Relaxed structures from a DFT study of Al(CH3)3 adsorbed on Al/Sc-terminated Al3Sc(111) precovered with 2.5 acac per nm²

They can include metastable forms and reference structures, such as a clean host or a free molecule. Learned potentials proposed many of the starting structures, and made any amorphous part.

A slab (Al85C28H44O10Sc28), relaxed in rev-vdW-DF2 with the first 56 atoms held:
195
Lattice="15.3199 0 0 -7.66 13.2674 0 0 0 32.5" pbc="T T F"
Sc 0 0 6
Al 7.66 0 6
Al 2.736 0.948 6
Al 10.396 0.948 6
Sc 5.471 1.895 6
Al 13.131 1.895 6
Al 0.547 2.843 6
Al 8.207 2.843 6
Al 3.283 3.791 6
Sc 10.943 3.791 6
Al -1.641 4.738 6
Al 6.019 4.738 6
Sc 1.094 5.686 6
Al 8.754 5.686 6
Al -3.83 6.634 6
Al 3.83 6.634 6
Al -1.094 7.581 6
Sc 6.566 7.581 6
Al 1.641 8.529 6
Al 9.301 8.529 6
Sc -3.283 9.477 6
Al 4.377 9.477 6
Al -0.547 10.424 6
Al 7.113 10.424 6
Al -5.471 11.372 6
Sc 2.189 11.372 6
Al -2.736 12.32 6
Al 4.924 12.32 6
Al 6.019 0.316 8.364
Al 13.678 0.316 8.364
Al 1.094 1.264 8.364
Sc 8.754 1.264 8.364
Al 3.83 2.211 8.364
Al 11.49 2.211 8.364
Sc -1.094 3.159 8.364
Al 6.566 3.159 8.364
Al 1.641 4.107 8.364
Al 9.301 4.107 8.364
Sc 4.377 5.054 8.364
Al 12.037 5.054 8.364
Al -0.547 6.002 8.364
Al 7.113 6.002 8.364
Al 2.189 6.95 8.364
Sc 9.848 6.95 8.364
Al -2.736 7.897 8.364
Al 4.924 7.897 8.364
Sc 0 8.845 8.364
Al 7.66 8.845 8.364
Al -4.924 9.793 8.364
Al 2.736 9.793 8.364
Al -2.189 10.74 8.364
Sc 5.471 10.74 8.364
Al 0.547 11.688 8.364
Al 8.207 11.688 8.364
Sc -4.377 12.636 8.364
Al 3.283 12.636 8.364
Sc 8.767 10.086 10.631
Al 4.393 0.65 10.716
Al 7.101 1.598 10.715
Al 12.588 3.481 10.748
Al -0.012 4.425 10.73
Sc 7.662 4.42 10.657
Al 2.719 5.356 10.705
Sc 3.323 8.194 10.734
Al -3.807 11.042 10.735
Al 3.831 11.064 10.7
Al 1.66 12.961 10.738
Sc 12.072 0.662 10.767
Al -0.51 1.579 10.789
Al 9.828 2.497 10.778
Al 4.902 3.53 10.766
Al 10.376 5.361 10.78
Al 5.484 6.32 10.837
Sc -2.183 6.368 10.81
Al 8.199 7.246 10.812
Al 0.559 7.282 10.756
Al -4.381 8.194 10.777
Al 6.041 9.138 10.762
Al -1.625 9.167 10.811
Al 1.117 10.099 10.755
Sc -1.029 12.022 10.752
Al 6.555 11.977 10.833
Al -6.012 12.939 10.821
Sc 2.225 2.516 10.869
Al -2.762 12.287 12.923
Al -1.719 4.676 12.954
Al 1.712 8.533 13.039
Al 9.333 8.507 13.045
Al 7.147 10.342 13.027
Al -5.485 11.296 13.047
Al 10.339 0.903 13.072
Sc 5.377 1.903 13.093
Al 8.075 2.866 13.077
Al 0.463 2.952 13.07
Al 6.031 4.714 13.061
Sc 1.048 5.73 13.123
Al 4.407 9.66 13.055
Sc 2.165 11.381 13.129
Al 4.879 12.297 13.111
Sc 10.866 3.689 13.164
Al 8.739 5.643 13.188
Al 3.756 6.558 13.193
Sc -3.3 9.443 13.16
Al -0.508 10.418 13.184
Al 7.707 0.203 13.27
Al 13.247 2.011 13.253
Sc 7.664 13.236 13.313
Al 2.793 0.688 13.409
Al 3.267 3.933 13.448
Al 11.336 6.52 13.406
Al -0.96 7.717 13.36
Sc 6.536 7.573 13.462
O -2.149 11.025 14.273
O 10.715 2.025 14.487
O 0.589 11.018 14.53
O 4.024 1.422 14.601
O -0.199 6.495 14.648
O -2.248 8.274 14.574
O 6.016 12.786 14.586
O 1.428 0.735 14.748
O 4.723 7.288 14.696
C 12.105 1.991 15.044
C 0.281 12.354 15.085
C 3.648 2.729 15.182
C -3.082 7.228 15.194
H 11.97 4.168 15.343
O 7.283 7.887 15.377
C -2.094 11.649 15.538
H 2.412 12.677 15.461
H 5.738 3.265 15.571
H -4.715 8.615 15.648
C -0.904 6.025 15.738
C 1.447 1.613 15.811
H -4.213 11.907 15.78
C 5.32 12.973 15.757
C 12.181 3.239 15.909
C -0.977 12.321 15.864
C 12.238 0.809 15.95
C 2.407 2.553 15.97
C -2.205 6.312 15.955
C 4.481 7.385 15.998
H 2.375 7.802 15.999
C 1.442 12.74 15.985
C 4.776 3.175 16.106
H 0.376 4.343 16.084
H 2.79 6.087 16.077
C -4.078 7.868 16.152
H 9.006 0.515 16.327
H -0.649 1.554 16.282
H 13.188 3.37 16.327
H 5.073 10.904 16.251
C 3.09 7.085 16.443
C -3.337 11.555 16.353
H 4.556 4.168 16.533
H 10.569 7.091 16.55
C -0.077 5.178 16.648
C 6.817 8.02 16.561
H 11.446 3.183 16.734
H -3.538 10.515 16.654
C 5.449 11.833 16.714
C 0.327 1.413 16.773
H 2.296 3.216 16.832
H -2.652 5.853 16.84
H -0.989 12.878 16.806
H 11.686 0.869 16.899
H 4.904 2.453 16.934
C 5.467 7.766 16.895
H 1.491 12.069 16.865
H -3.56 8.349 17.003
H 6.511 11.658 16.956
H 0.747 5.767 17.082
H 0.343 0.382 17.165
H 8.313 9.368 17.271
H -3.239 12.171 17.257
H -0.68 4.773 17.473
H 3.005 7.118 17.537
H 0.401 2.109 17.619
C 7.788 8.464 17.619
H 4.892 12.025 17.641
H 8.557 7.688 17.765
H 5.174 7.858 17.941
H 7.298 8.667 18.579
H 3.99 5.962 19.73
H 3.44 7.602 20.093
C 3.889 6.702 20.544
H 0.491 6.092 20.715
H 4.909 6.956 20.871
C 0.808 5.991 21.764
Al 2.76 5.968 21.979
H 0.327 5.093 22.182
H 0.377 6.85 22.307
H 3.755 4.106 23.422
C 3.571 5.183 23.586
H 4.544 5.63 23.838
H 2.921 5.254 24.471

A slab (Al84C25H35O10Sc28), relaxed in rev-vdW-DF2 with the first 56 atoms held:
182
Lattice="15.3199 0 0 -7.66 13.2674 0 0 0 27.5" pbc="T T F"
Sc 0 0 6
Al 7.66 0 6
Al 2.736 0.948 6
Al 10.396 0.948 6
Sc 5.471 1.895 6
Al 13.131 1.895 6
Al 0.547 2.843 6
Al 8.207 2.843 6
Al 3.283 3.791 6
Sc 10.943 3.791 6
Al -1.641 4.738 6
Al 6.019 4.738 6
Sc 1.094 5.686 6
Al 8.754 5.686 6
Al -3.83 6.634 6
Al 3.83 6.634 6
Al -1.094 7.581 6
Sc 6.566 7.581 6
Al 1.641 8.529 6
Al 9.301 8.529 6
Sc -3.283 9.477 6
Al 4.377 9.477 6
Al -0.547 10.424 6
Al 7.113 10.424 6
Al -5.471 11.372 6
Sc 2.189 11.372 6
Al -2.736 12.32 6
Al 4.924 12.32 6
Al 6.019 0.316 8.364
Al 13.678 0.316 8.364
Al 1.094 1.264 8.364
Sc 8.754 1.264 8.364
Al 3.83 2.211 8.364
Al 11.49 2.211 8.364
Sc -1.094 3.159 8.364
Al 6.566 3.159 8.364
Al 1.641 4.107 8.364
Al 9.301 4.107 8.364
Sc 4.377 5.054 8.364
Al 12.037 5.054 8.364
Al -0.547 6.002 8.364
Al 7.113 6.002 8.364
Al 2.189 6.95 8.364
Sc 9.848 6.95 8.364
Al -2.736 7.897 8.364
Al 4.924 7.897 8.364
Sc 0 8.845 8.364
Al 7.66 8.845 8.364
Al -4.924 9.793 8.364
Al 2.736 9.793 8.364
Al -2.189 10.74 8.364
Sc 5.471 10.74 8.364
Al 0.547 11.688 8.364
Al 8.207 11.688 8.364
Sc -4.377 12.636 8.364
Al 3.283 12.636 8.364
Al 4.388 0.635 10.713
Sc 12.027 0.601 10.698
Al 7.147 1.555 10.7
Al 4.928 3.48 10.704
Al 2.721 5.391 10.719
Sc -2.19 6.268 10.679
Al 0.527 7.264 10.747
Al 8.219 7.285 10.743
Sc 3.269 8.233 10.743
Al 1.066 10.059 10.748
Al 3.825 11.032 10.713
Al -6.09 13.004 10.709
Al -0.573 1.579 10.833
Sc 2.17 2.528 10.821
Al 9.874 2.535 10.765
Al 12.53 3.471 10.777
Al 0.003 4.394 10.758
Al 10.386 5.372 10.752
Al 5.428 6.31 10.795
Al -4.384 8.225 10.781
Al -1.626 9.13 10.8
Al 6.012 9.143 10.753
Sc 8.759 10.123 10.77
Al -3.784 11.056 10.766
Sc -1.083 11.967 10.79
Al 6.521 11.954 10.847
Al 1.619 12.978 10.761
Sc 7.632 4.445 10.854
Al 3.403 3.894 12.947
Al -3.837 6.729 12.94
Al -5.394 11.552 12.857
Sc 5.592 1.942 13.041
Al 8.288 2.671 12.987
Sc 2.181 11.316 13.02
Al 13.047 1.902 13.069
Al -1.669 4.736 13.132
Sc 1.081 5.659 13.11
Al 8.89 5.852 13.065
Al 3.744 6.646 13.118
Al -1.059 7.521 13.085
Al 4.789 12.257 13.121
Al 10.36 0.883 13.151
Sc 6.555 7.521 13.166
Al 7.094 10.28 13.191
Al -2.678 12.481 13.214
Sc 7.655 13.228 13.216
Al 0.06 13.251 13.223
Al 2.914 0.928 13.27
Al 6.002 4.735 13.312
Al 1.627 8.51 13.294
Al 9.294 8.542 13.278
Al 4.41 9.49 13.29
Sc -3.196 9.556 13.281
Al -0.459 10.288 13.27
Al 0.363 2.899 13.382
Sc 10.908 3.82 13.416
O 13.371 0.294 14.383
O 0.621 1.51 14.581
O 5.931 3.308 14.648
O -4.962 9.432 14.636
O -3.058 11.373 14.631
O 7.453 11.508 14.596
O 1.031 4.196 14.665
O 12.47 4.706 14.693
O 6.307 5.999 14.735
C 2 1.365 15.1
C -2.134 10.463 15.181
O 10.064 3.587 15.298
C 2.005 3.879 15.591
C -4.127 8.863 15.559
H -5.829 12.517 15.619
C -2.829 9.299 15.742
H -0.591 11.922 15.687
C 13.374 0.252 15.756
C 2.458 2.612 15.751
H 2.784 5.874 15.806
H 10.106 7.005 15.763
C 7.101 11.469 15.892
C 5.989 3.35 15.974
C -2.718 4.851 16.006
H -1.275 6.436 15.992
C 2.06 0.214 16.096
H 11.665 1.507 16.083
H 13.225 2.338 16.106
C 6.19 5.828 16.054
H 7.607 9.423 16.097
C -1.137 11.084 16.147
H -0.59 4.83 16.209
H 5.209 1.371 16.272
C 12.716 1.399 16.409
H 6.967 1.497 16.352
C 2.431 5.036 16.437
H 5.543 7.828 16.434
C 10.594 7.772 16.39
H -2.228 8.681 16.414
C 6.321 12.482 16.442
H 3.083 0.126 16.496
H 3.241 2.487 16.503
C 10.392 3.831 16.52
C -1.448 5.464 16.49
H -0.397 10.341 16.48
C 6.029 2.018 16.635
C 6.067 4.571 16.641
C 7.707 10.362 16.669
C 6.252 7.082 16.846
H 7.261 7.526 16.768
H 8.794 10.526 16.791
H 1.361 0.378 16.936
C 11.599 4.457 16.884
H 1.58 5.415 17.027
H -3.975 7.287 17.025
H 9.815 8.207 17.04
H -1.681 11.469 17.032
H 3.24 4.749 17.121
H 8.447 3.905 17.4
H 12.755 1.321 17.503
H 9.223 2.317 17.474
H 6.194 12.477 17.526
C 9.411 3.399 17.571
H -1.459 5.601 17.579
H 5.979 2.094 17.729
H 6.038 4.543 17.731
H 7.244 10.246 17.659
H 11.786 4.615 17.946
H 6.026 6.912 17.906
H 9.764 3.615 18.587
